Relaxed surfaces of LaTiOSe2 (C2/m)

Miller indices refer to the conventional cell with roughly a = 11.8 Å, b = 3.9 Å, c = 8.6 Å, beta = 90.4°. A slab's termination, or an adsorbate's site, needn't be the most stable one. Unless it was free, the lattice is the bulk crystal's, which may come from another functional.

A (20-1) slab (12 La, 12 O, 24 Se and 12 Ti atoms), relaxed in r2SCAN with the first 20 atoms held:
60
Lattice="7.8844 0 0 -1.9717 10.344 0 0 0 29.4522" pbc="T T F"
Se 1.974 5.049 12.683
Se 5.916 5.049 12.683
Ti 0.001 6.813 13.163
Ti 3.943 6.813 13.163
Se 1.971 8.577 13.642
Se 5.913 8.577 13.642
Se 1.972 1.224 14.42
Se 5.915 1.224 14.42
La 0.001 3.628 14.825
La 3.943 3.628 14.825
O 0 6.166 15.008
O 3.942 6.166 15.008
Ti 0 0 15.594
Ti 3.942 0 15.594
O 1.97 4.178 16.18
O 5.912 4.178 16.18
La 1.97 6.716 16.363
La 5.912 6.716 16.363
Se -0.002 9.12 16.769
Se 3.94 9.12 16.769
Se 0.054 8.364 7.919
Se 3.894 8.367 7.921
Ti 5.919 9.993 8.635
Ti 1.973 9.962 8.656
Se 2.007 1.335 8.797
Se 5.88 1.334 8.799
Se 0.002 4.586 9.326
Se 3.95 4.594 9.324
La 1.974 6.866 10.03
La 5.917 6.903 10.011
O 1.972 9.424 10.362
O 5.916 9.436 10.358
Ti 1.978 3.34 10.517
Ti 5.908 3.349 10.519
O -0.002 7.466 11.368
O 3.947 7.467 11.369
La -0.006 10.084 11.628
La 3.95 10.084 11.626
Se 0.002 2.181 11.85
Se 3.944 2.182 11.861
Se -0.001 1.793 17.495
Se 3.941 1.798 17.497
Ti 1.957 3.52 17.965
Ti 5.923 3.521 17.966
Se -0.002 5.329 18.54
Se 3.939 5.341 18.542
La 1.965 0.383 19.726
La 5.915 0.385 19.723
O 1.962 2.901 19.791
O 5.916 2.903 19.794
Se 2.006 8.264 19.932
Se 5.881 8.266 19.927
Ti 3.939 6.741 20.701
Ti -0.002 6.762 20.709
O 0.004 1.119 20.818
O 3.933 1.101 20.814
La 3.936 3.348 20.993
La -0.003 3.371 21.005
Se 2.001 5.521 22.06
Se 5.868 5.524 22.057

A (100) slab (8 La, 8 O, 16 Se and 8 Ti atoms), relaxed in r2SCAN with the first 12 atoms held:
40
Lattice="7.8844 0 0 3.9384 8.5747 0 0 0 26.8891" pbc="T T F"
Se 5.908 8.233 12.173
Se 9.85 8.233 12.173
O 5.91 4.801 12.398
O 9.853 4.801 12.398
La 3.938 6.023 13.202
La 7.88 6.023 13.202
La 1.969 2.607 13.687
La 5.911 2.607 13.687
O 3.938 3.829 14.491
O 7.88 3.829 14.491
Se 3.94 0.397 14.716
Se 7.883 0.397 14.716
La 3.941 2.584 8.312
La 7.883 2.584 8.312
Se 1.97 0.265 8.613
Se 5.912 0.265 8.613
O 1.969 3.619 8.734
O 5.911 3.619 8.734
Se 3.937 5.976 9.965
Se 7.88 5.976 9.965
Ti 3.936 8.503 10.424
Ti 7.878 8.503 10.424
Ti 5.913 4.429 10.529
Ti 9.855 4.429 10.529
Se 3.941 2.506 11.193
Se 7.883 2.506 11.193
Se 5.907 6.124 15.696
Se 9.849 6.124 15.696
Ti 3.935 4.202 16.36
Ti 7.878 4.202 16.36
Ti 1.97 0.128 16.465
Ti 5.913 0.128 16.465
Se 1.969 2.654 16.924
Se 5.911 2.654 16.924
O 3.937 5.011 18.155
O 7.879 5.011 18.155
Se 3.936 8.365 18.276
Se 7.878 8.365 18.276
La 5.908 6.047 18.577
La 9.85 6.047 18.577

A (40-1) slab (16 La, 16 O, 32 Se and 16 Ti atoms), relaxed in r2SCAN with the first 26 atoms held:
80
Lattice="7.8844 0 0 1.9667 18.0728 0 0 0 27.4248" pbc="T T F"
O 1.966 12.292 11.76
O 5.909 12.292 11.76
Ti 3.938 8.11 12.321
Ti 7.881 8.11 12.321
O 1.968 3.929 12.881
O 5.91 3.929 12.881
La 1.969 1.435 13.387
La 5.911 1.435 13.387
Se 1.965 17.083 13.644
Se 5.907 17.083 13.644
Se 3.938 10.338 13.725
Se 7.88 10.338 13.725
Ti 1.965 12.166 13.712
Ti 5.908 12.166 13.712
Se 3.935 13.993 13.699
Se 7.877 13.993 13.699
Se 1.966 7.248 13.781
Se 5.908 7.248 13.781
La 3.938 4.823 14.038
La 7.88 4.823 14.038
O 3.938 2.33 14.544
O 7.88 2.33 14.544
Ti 3.935 16.221 15.104
Ti 7.877 16.221 15.104
O 1.965 12.039 15.664
O 5.907 12.039 15.664
Se 1.964 1.074 7.576
Se 5.906 1.074 7.576
La 3.934 3.341 8.246
La 7.876 3.341 8.246
O 1.963 4.096 9.044
O 5.905 4.096 9.044
Ti 3.959 0.213 9.219
Ti 7.9 0.213 9.219
O 3.939 13.631 10.294
O 7.881 13.631 10.294
Se 3.949 16.968 10.257
Se 7.891 16.969 10.259
Se 1.969 9.016 10.69
Se 5.911 9.016 10.69
La 3.939 11.416 10.813
La 7.881 11.416 10.813
Se 3.937 2.135 10.937
Se 7.879 2.135 10.937
Ti 1.967 4.23 10.999
Ti 5.91 4.23 10.999
Se 3.933 5.86 11.003
Se 7.876 5.86 11.003
La 1.969 14.649 11.142
La 5.911 14.649 11.142
La 1.966 9.489 16.108
La 5.908 9.489 16.108
Se 1.969 0.427 16.406
Se 5.911 0.427 16.406
Ti 3.935 2.072 16.443
Ti 7.878 2.072 16.443
Se 1.966 4.125 16.464
Se 5.908 4.125 16.464
Se 3.936 7.069 16.557
Se 7.878 7.069 16.557
Se 1.962 15.372 16.668
Se 5.904 15.372 16.668
La 3.934 12.996 16.769
La 7.876 12.996 16.769
O 3.936 10.44 17.138
O 7.878 10.44 17.138
Ti 1.965 6.327 18.124
Ti 5.907 6.327 18.124
O 3.936 2.255 18.398
O 7.879 2.255 18.398
Ti 3.933 10.394 18.941
Ti 7.875 10.394 18.941
La 1.965 3.086 19.159
La 5.907 3.086 19.159
Se 1.963 12.15 19.198
Se 5.905 12.15 19.198
Se 1.968 8.702 19.258
Se 5.91 8.702 19.258
Se 3.936 5.391 19.678
Se 7.878 5.391 19.678

A (30-1) slab (24 La, 24 O, 48 Se and 24 Ti atoms), relaxed in r2SCAN with the first 48 atoms held:
120
Lattice="7.8844 0 0 -0.005 28.1731 0 0 0 27.9052" pbc="T T F"
La 1.966 14.544 12.373
La 5.908 14.544 12.373
Se 3.937 16.982 12.358
Se 7.879 16.982 12.358
O 1.966 12.012 12.631
O 5.909 12.012 12.631
Se 1.966 20.062 12.608
Se 5.908 20.062 12.608
Ti 3.938 7.796 12.775
Ti 7.881 7.796 12.775
Ti 3.936 21.882 12.775
Ti 7.878 21.882 12.775
O 1.968 3.579 12.919
O 5.91 3.579 12.919
Se 1.964 23.702 12.943
Se 5.906 23.702 12.943
La 1.969 1.048 13.177
La 5.911 1.048 13.177
Se 3.935 26.783 13.193
Se 7.878 26.783 13.193
Se 1.966 6.793 14.143
Se 5.908 6.793 14.143
La 3.938 4.355 14.159
La 7.88 4.355 14.159
O 3.938 1.824 14.416
O 7.88 1.824 14.416
Se 3.938 9.874 14.393
Se 7.88 9.874 14.393
Ti 1.965 11.693 14.561
Ti 5.908 11.693 14.561
Ti 1.963 25.78 14.561
Ti 5.905 25.78 14.561
Se 3.935 13.513 14.728
Se 7.877 13.513 14.728
O 3.935 21.563 14.705
O 7.877 21.563 14.705
Se 1.965 16.594 14.978
Se 5.907 16.594 14.978
La 3.936 19.032 14.963
La 7.878 19.032 14.963
La 1.962 22.339 15.945
La 5.904 22.339 15.945
Se 3.933 24.777 15.929
Se 7.875 24.777 15.929
O 1.963 19.808 16.202
O 5.905 19.808 16.202
Se 1.962 27.858 16.179
Se 5.905 27.858 16.179
Se 1.965 1.224 7.379
Se 5.907 1.224 7.379
La 3.935 3.42 8.254
La 7.878 3.42 8.254
Ti 0.013 0.209 8.922
Ti 3.955 0.209 8.922
O 1.964 4.098 9.118
O 5.906 4.098 9.118
Se -0.003 18.968 9.352
Se 3.94 18.968 9.352
O 1.967 23.64 9.545
O 5.909 23.64 9.545
La 1.967 21.41 9.808
La 5.909 21.41 9.808
Se 1.974 26.955 9.83
Se 5.916 26.955 9.83
La -0.004 24.598 10.494
La 3.939 24.598 10.494
Se 3.937 1.964 10.817
Se 7.879 1.964 10.817
Ti 1.969 18.108 10.938
Ti 5.912 18.108 10.938
O 3.937 22.102 10.869
O 7.879 22.102 10.869
Ti 1.968 4.064 11.077
Ti 5.91 4.064 11.077
Se 3.934 5.684 11.236
Se 7.876 5.684 11.236
Se 1.97 8.893 11.261
Se 5.912 8.893 11.261
O 3.937 13.635 11.373
O 7.88 13.635 11.373
La 3.938 11.335 11.608
La 7.881 11.335 11.608
Ti 3.934 1.355 16.287
Ti 7.876 1.355 16.287
O 1.966 11.368 16.44
O 5.908 11.368 16.44
Se 1.966 3.403 16.501
Se 5.908 3.403 16.501
Ti 3.935 15.649 16.532
Ti 7.877 15.649 16.532
La 1.966 8.779 16.647
La 5.908 8.779 16.647
Se 3.936 6.327 16.881
Se 7.878 6.327 16.881
La 3.936 12.208 17.653
La 7.878 12.208 17.653
O 3.936 9.634 17.772
O 7.879 9.634 17.772
Se 1.964 14.601 17.894
Se 5.907 14.601 17.894
Se 3.937 17.857 18.004
Se 7.879 17.857 18.004
Ti 1.961 19.57 17.968
Ti 5.903 19.57 17.968
O 3.936 1.372 18.245
O 7.878 1.372 18.245
Se 3.933 21.34 18.319
Se 7.875 21.34 18.319
Ti 1.965 5.436 18.363
Ti 5.907 5.436 18.363
La 1.964 2.118 19.088
La 5.906 2.118 19.088
Ti 3.934 9.41 19.559
Ti 7.876 9.41 19.559
Se 1.968 7.698 19.716
Se 5.91 7.698 19.716
Se 3.936 4.362 19.824
Se 7.878 4.362 19.824
Se 1.964 11.131 19.976
Se 5.906 11.131 19.976

A (30-1) slab (24 La, 24 O, 48 Se and 24 Ti atoms), relaxed in r2SCAN with the first 48 atoms held:
120
Lattice="7.8844 0 0 -0.005 28.1731 0 0 0 27.8896" pbc="T T F"
Se -0.001 18.3 11.726
Se 3.942 18.3 11.726
O -0.001 26.35 11.703
O 3.941 26.35 11.703
Se 1.971 21.38 11.976
Se 5.913 21.38 11.976
La 0 23.818 11.961
La 3.942 23.818 11.961
Se 0.002 1.39 12.927
Se 3.944 1.39 12.927
La 1.968 27.126 12.943
La 5.911 27.126 12.943
Se 1.974 4.471 13.177
Se 5.916 4.471 13.177
O 1.969 24.594 13.2
O 5.911 24.594 13.2
Ti 0.001 6.291 13.344
Ti 3.943 6.291 13.344
Ti -0.001 20.377 13.344
Ti 3.941 20.377 13.344
Se 1.971 8.111 13.512
Se 5.913 8.111 13.512
O 1.971 16.161 13.489
O 5.913 16.161 13.489
La 1.971 13.629 13.746
La 5.913 13.629 13.746
Se 0.001 11.191 13.762
Se 3.943 11.191 13.762
La -0.002 16.937 14.728
La 3.94 16.937 14.728
Se 1.969 19.375 14.713
Se 5.911 19.375 14.713
O -0.002 14.405 14.986
O 3.941 14.405 14.986
Se -0.002 22.455 14.963
Se 3.94 22.455 14.963
Ti 1.97 10.189 15.13
Ti 5.913 10.189 15.13
Ti 1.968 24.275 15.13
Ti 5.91 24.275 15.13
O 0 5.972 15.274
O 3.942 5.972 15.274
Se -0.004 26.095 15.298
Se 3.938 26.095 15.298
Se 1.972 1.003 15.548
Se 5.915 1.003 15.548
La 0.001 3.441 15.532
La 3.943 3.441 15.532
Se 0.001 6.874 7.947
Se 3.943 6.874 7.947
Se 3.931 10.344 8.142
Se 7.873 10.344 8.142
Se 1.984 13.803 8.056
Se 5.926 13.803 8.056
Ti 1.976 8.593 8.337
Ti 5.918 8.593 8.337
O 0.005 18.537 8.468
O 3.947 18.537 8.468
La 0.008 16.067 8.623
La 3.95 16.067 8.623
Ti 0.006 12.548 9.421
Ti 3.948 12.548 9.421
La 1.975 19.181 9.482
La 5.917 19.181 9.482
Se 1.971 24.721 9.617
Se 5.914 24.721 9.617
O 1.976 16.814 9.672
O 5.918 16.814 9.672
Se 1.972 0.1 9.895
Se 5.914 0.1 9.895
Ti 0.001 26.564 9.93
Ti 3.943 26.564 9.93
Se 0.004 3.396 10.011
Se 3.946 3.396 10.011
O 1.969 8.413 10.141
O 5.911 8.413 10.141
La 1.973 5.803 10.244
La 5.915 5.803 10.244
Se 1.971 11.746 10.988
Se 5.914 11.746 10.988
La -0.002 9.237 11.246
La 3.94 9.237 11.246
Se 0.001 14.656 11.324
Se 3.943 14.656 11.324
Ti 1.973 2.325 11.354
Ti 5.916 2.325 11.354
O 0 6.64 11.467
O 3.942 6.64 11.467
Ti 1.974 16.449 11.622
Ti 5.916 16.449 11.622
La 1.971 6.644 16.299
La 5.913 6.644 16.299
O 1.971 4.355 16.531
O 5.914 4.355 16.531
Se 3.939 9.115 16.62
Se 7.881 9.115 16.62
Se 1.973 12.371 16.713
Se 5.915 12.371 16.713
Ti -0.001 14.028 16.752
Ti 3.941 14.028 16.752
Se 1.967 15.879 17.042
Se 5.909 15.879 17.042
O 1.967 24.013 17.031
O 5.909 24.013 17.031
Ti 3.934 28.035 16.974
Ti 7.876 28.035 16.974
La 1.967 21.48 17.416
La 5.909 21.48 17.416
Se -0.004 19.058 17.854
Se 3.938 19.058 17.854
La -0.005 24.689 18.093
La 3.937 24.689 18.093
O 3.937 22.447 18.353
O 7.879 22.447 18.353
Se 1.964 27.147 18.536
Se 5.906 27.147 18.536
Ti 1.968 17.529 18.949
Ti 5.911 17.529 18.949
Se -0.001 16.685 20.204
Se 3.941 16.685 20.204

A (30-1) slab (24 La, 24 O, 48 Se and 24 Ti atoms, net moment 1.1 μB), relaxed in r2SCAN with the first 48 atoms held:
120
Lattice="7.8844 0 0 -0.005 28.1731 0 0 0 27.8896" pbc="T T F"
Se -0.001 18.3 11.726
Se 3.942 18.3 11.726
O -0.001 26.35 11.703
O 3.941 26.35 11.703
Se 1.971 21.38 11.976
Se 5.913 21.38 11.976
La 0 23.818 11.961
La 3.942 23.818 11.961
Se 0.002 1.39 12.927
Se 3.944 1.39 12.927
La 1.968 27.126 12.943
La 5.911 27.126 12.943
Se 1.974 4.471 13.177
Se 5.916 4.471 13.177
O 1.969 24.594 13.2
O 5.911 24.594 13.2
Ti 0.001 6.291 13.344
Ti 3.943 6.291 13.344
Ti -0.001 20.377 13.344
Ti 3.941 20.377 13.344
Se 1.971 8.111 13.512
Se 5.913 8.111 13.512
O 1.971 16.161 13.489
O 5.913 16.161 13.489
La 1.971 13.629 13.746
La 5.913 13.629 13.746
Se 0.001 11.191 13.762
Se 3.943 11.191 13.762
La -0.002 16.937 14.728
La 3.94 16.937 14.728
Se 1.969 19.375 14.713
Se 5.911 19.375 14.713
O -0.002 14.405 14.986
O 3.941 14.405 14.986
Se -0.002 22.455 14.963
Se 3.94 22.455 14.963
Ti 1.97 10.189 15.13
Ti 5.913 10.189 15.13
Ti 1.968 24.275 15.13
Ti 5.91 24.275 15.13
O 0 5.972 15.274
O 3.942 5.972 15.274
Se -0.004 26.095 15.298
Se 3.938 26.095 15.298
Se 1.972 1.003 15.548
Se 5.915 1.003 15.548
La 0.001 3.441 15.532
La 3.943 3.441 15.532
Se 0.001 6.88 7.945
Se 3.943 6.88 7.945
Se 3.933 10.342 8.145
Se 7.875 10.342 8.145
Se 1.983 13.8 8.056
Se 5.926 13.8 8.056
Ti 1.976 8.598 8.339
Ti 5.918 8.598 8.338
O 0.004 18.539 8.472
O 3.947 18.539 8.472
La 0.007 16.072 8.625
La 3.949 16.072 8.625
Ti 0.004 12.56 9.428
Ti 3.946 12.56 9.428
La 1.975 19.184 9.487
La 5.917 19.184 9.487
Se 1.972 24.734 9.609
Se 5.914 24.734 9.609
O 1.976 16.811 9.67
O 5.918 16.811 9.67
Se 1.972 0.104 9.895
Se 5.914 0.104 9.895
Ti 0.001 26.568 9.931
Ti 3.943 26.568 9.931
Se 0.003 3.397 10.012
Se 3.946 3.397 10.012
O 1.97 8.41 10.139
O 5.912 8.41 10.139
La 1.973 5.803 10.248
La 5.915 5.803 10.248
Se 1.971 11.743 10.987
Se 5.913 11.743 10.987
La -0.002 9.239 11.248
La 3.94 9.239 11.248
Se 0.001 14.655 11.323
Se 3.943 14.655 11.324
Ti 1.974 2.327 11.358
Ti 5.916 2.327 11.358
O 0 6.639 11.466
O 3.942 6.639 11.467
Ti 1.973 16.455 11.623
Ti 5.914 16.455 11.623
La 1.971 6.644 16.301
La 5.913 6.644 16.301
O 1.971 4.357 16.53
O 5.914 4.357 16.53
Se 3.939 9.114 16.619
Se 7.881 9.114 16.619
Se 1.971 12.369 16.711
Se 5.914 12.368 16.711
Ti 3.94 14.023 16.75
Ti -0.003 14.035 16.752
Se 1.967 15.872 17.049
Se 5.913 15.872 17.049
O 1.97 24.016 17.03
O 5.908 24.016 17.03
Ti 3.936 28.036 16.976
Ti 7.878 28.036 16.976
La 1.974 21.487 17.413
La 5.903 21.487 17.413
Se 3.937 19.038 17.8
Se -0.003 19.09 17.972
La -0.004 24.693 18.094
La 3.938 24.697 18.094
O -0.004 22.454 18.346
O 3.939 22.447 18.35
Se 1.965 27.145 18.54
Se 5.907 27.145 18.54
Ti 1.961 17.527 18.96
Ti 5.917 17.53 18.96
Se 0 16.572 20.118
Se 3.937 16.787 20.279

A (40-1) slab (16 La, 16 O, 32 Se and 16 Ti atoms), relaxed in r2SCAN with the first 34 atoms held:
80
Lattice="7.8844 0 0 1.9667 18.0728 0 0 0 26.7743" pbc="T T F"
La 1.969 1.435 11.67
La 5.911 1.435 11.67
Se 1.965 17.083 11.927
Se 5.907 17.083 11.927
Se 3.938 10.338 12.008
Se 7.88 10.338 12.008
Ti 1.965 12.166 11.995
Ti 5.908 12.166 11.995
Se 3.935 13.993 11.982
Se 7.877 13.993 11.982
Se 1.966 7.248 12.064
Se 5.908 7.248 12.064
La 3.938 4.823 12.321
La 7.88 4.823 12.321
O 3.938 2.33 12.827
O 7.88 2.33 12.827
Ti 3.935 16.221 13.387
Ti 7.877 16.221 13.387
O 1.965 12.039 13.947
O 5.907 12.039 13.947
La 1.965 9.545 14.454
La 5.907 9.545 14.454
Se 3.937 7.121 14.71
Se 7.879 7.121 14.71
Se 1.967 0.376 14.792
Se 5.91 0.376 14.792
Ti 3.937 2.203 14.779
Ti 7.879 2.203 14.779
Se 1.965 4.031 14.766
Se 5.907 4.031 14.766
Se 1.962 15.358 14.848
Se 5.905 15.358 14.848
La 3.934 12.934 15.104
La 7.876 12.934 15.104
Ti 3.944 0.052 8.204
Se 3.943 16.91 8.489
Se 7.879 16.912 8.488
O 3.925 13.571 8.6
O 7.894 13.574 8.598
Se 1.967 8.964 8.896
Se 5.912 8.963 8.897
Se 3.941 2.337 9.141
La 3.935 11.36 9.11
La 7.884 11.365 9.103
Se 7.883 2.229 9.244
Se 3.935 5.685 9.23
Se 7.875 5.769 9.228
La 1.968 14.616 9.403
La 5.909 14.602 9.415
Ti 1.868 4.065 9.472
Ti 6.01 4.058 9.471
O 1.965 12.209 10.088
O 5.91 12.195 10.087
Ti 3.938 8.022 10.422
Ti 7.878 8.085 10.453
O 1.974 3.894 11.28
O 5.904 3.892 11.279
O 3.94 10.476 15.495
O 7.871 10.475 15.495
Ti 1.966 6.283 16.321
Ti 5.907 6.347 16.353
O 3.934 2.173 16.687
O 7.879 2.159 16.686
Ti 3.834 10.309 17.303
Ti 7.978 10.305 17.303
La 1.958 17.825 17.372
La 5.902 17.839 17.359
Se 1.969 8.599 17.546
Se 5.911 8.684 17.544
Se 1.964 12.139 17.53
Se 5.903 12.031 17.633
La 1.96 3.004 17.672
La 5.909 3.009 17.664
Se 3.933 5.406 17.878
Se 7.877 5.404 17.878
O 1.951 0.794 18.177
O 5.919 0.797 18.174
Se 3.932 15.531 18.288
Se 7.867 15.531 18.286
Ti 5.899 14.317 18.571

A (001) slab (8 La, 8 O, 16 Se and 8 Ti atoms), relaxed in r2SCAN with the first 22 atoms held:
40
Lattice="6.1904 0 0 -2.5144 7.4727 0 0 0 32.7887" pbc="T T F"
Ti -0.59 1.879 12.107
Ti -1.847 5.616 12.107
O 1.204 2.482 12.603
O -0.053 6.218 12.603
La 2.606 0.872 13.817
Se 4.414 3.558 13.837
La 1.349 4.608 13.817
Se 3.157 7.295 13.837
Se 1.021 2.418 16.037
Se -0.236 6.154 16.037
Ti 0.078 0.022 16.394
Ti -1.179 3.759 16.394
Se 4.068 1.363 16.752
Se 2.81 5.099 16.752
Se 0.675 0.223 18.952
La 2.483 2.909 18.971
Se -0.582 3.959 18.952
La 1.226 6.645 18.971
O 3.885 1.299 20.185
O 2.628 5.035 20.185
Ti -0.512 1.902 20.682
Ti -1.769 5.638 20.682
Ti 3.07 7.297 8.035
Se 3.612 1.128 8.051
Se 2.461 5.04 8.07
Se 0.561 0.212 10.261
La 2.511 2.926 10.421
Se -0.696 3.914 10.353
La 1.076 6.568 10.465
O 3.793 1.263 11.619
O 2.547 5.015 11.621
O 1.296 2.518 21.17
O 0.028 6.239 21.168
La 1.499 4.686 22.323
La 2.578 0.854 22.368
Se 3.27 7.34 22.436
Se 4.528 3.569 22.528
Se 1.476 2.652 24.738
Se 0.115 6.214 24.719
Ti -0.496 3.957 24.754

A (40-1) slab (24 La, 24 O, 48 Se and 24 Ti atoms), relaxed in r2SCAN with the first 42 atoms held:
120
Lattice="7.8844 0 0 1.9667 18.0728 0 0 0 32.3414" pbc="T T F"
Ti 3.935 16.221 13.387
Ti 7.877 16.221 13.387
O 1.965 12.039 13.947
O 5.907 12.039 13.947
La 1.965 9.545 14.454
La 5.907 9.545 14.454
Se 3.937 7.121 14.71
Se 7.879 7.121 14.71
Se 1.967 0.376 14.792
Se 5.91 0.376 14.792
Ti 3.937 2.203 14.779
Ti 7.879 2.203 14.779
Se 1.965 4.031 14.766
Se 5.907 4.031 14.766
Se 1.962 15.358 14.848
Se 5.905 15.358 14.848
La 3.934 12.934 15.104
La 7.876 12.934 15.104
O 3.934 10.44 15.61
O 7.877 10.44 15.61
Ti 1.964 6.258 16.171
Ti 5.906 6.258 16.171
O 3.936 2.076 16.731
O 7.878 2.076 16.731
La 1.961 17.656 17.237
La 5.903 17.656 17.237
Se 1.961 12.141 17.549
Se 5.903 12.141 17.549
Se 3.933 15.231 17.494
Se 7.875 15.231 17.494
Se 3.934 5.396 17.631
Se 7.876 5.396 17.631
Se 1.964 8.486 17.576
Se 5.906 8.486 17.576
Ti 3.933 10.313 17.562
Ti 7.876 10.313 17.562
La 1.963 2.971 17.888
La 5.906 2.971 17.888
O 1.964 0.478 18.394
O 5.906 0.478 18.394
Ti 1.96 14.369 18.954
Ti 5.903 14.369 18.954
Ti 3.945 0.074 8.22
Se 3.943 16.918 8.423
Se 7.88 16.917 8.42
O 3.927 13.61 8.625
O 7.893 13.611 8.623
Se 1.968 9.012 8.805
Se 5.911 9.013 8.807
La 3.936 11.405 9.123
La 7.884 11.409 9.122
Se 3.942 2.337 9.234
Se 3.936 5.674 9.24
Se 7.876 5.762 9.231
Se 7.884 2.235 9.316
La 1.968 14.65 9.415
La 5.91 14.637 9.43
Ti 1.865 4.071 9.561
Ti 6.016 4.065 9.561
O 1.968 12.231 10.123
O 5.909 12.218 10.12
Ti 3.937 8.053 10.308
Ti 7.878 8.119 10.344
O 1.96 3.944 11.37
O 5.917 3.941 11.37
La 1.947 1.414 11.705
La 5.935 1.411 11.705
Se 1.966 17.041 11.765
Se 5.907 17.059 11.782
Se 1.965 7.342 11.934
Se 5.909 7.34 11.933
Se 3.937 10.276 11.987
Se 7.881 10.288 11.996
Ti 1.973 12.167 12.045
Ti 5.904 12.161 12.045
Se 3.936 13.975 12.029
Se 7.877 13.975 12.029
La 3.937 4.938 12.387
La 7.879 4.942 12.427
O 3.938 2.307 12.853
O 7.88 2.3 12.865
O 3.933 10.209 19.489
O 7.875 10.217 19.477
La 7.877 7.574 19.914
La 3.933 7.579 19.954
Ti 1.967 0.356 20.297
Ti 5.898 0.35 20.296
Se 7.874 2.228 20.345
Se 1.961 16.615 20.313
Se 5.901 16.615 20.312
Se 3.933 2.24 20.355
Se 1.961 5.176 20.408
Se 5.906 5.174 20.408
La 1.936 11.105 20.636
La 5.924 11.103 20.636
Se 3.931 13.53 20.559
Se 7.871 13.548 20.577
O 1.954 8.575 20.972
O 5.91 8.572 20.971
Ti 7.877 4.398 21.998
Ti 3.934 4.463 22.033
O 1.962 0.298 22.221
O 5.903 0.285 22.219
Ti 6.005 8.444 22.78
Ti 1.854 8.453 22.78
La 7.869 15.94 22.926
La 3.928 15.952 22.912
Se 7.871 10.281 23.026
Se 3.935 6.842 23.101
Se 7.879 6.755 23.11
Se 3.929 10.179 23.108
La 3.935 1.111 23.219
La 7.871 1.108 23.22
Se 1.959 3.503 23.535
Se 5.902 3.504 23.536
O 1.944 16.978 23.719
O 5.911 16.979 23.716
Se 1.958 13.672 23.92
Se 5.895 13.672 23.919
Ti 3.926 12.443 24.122
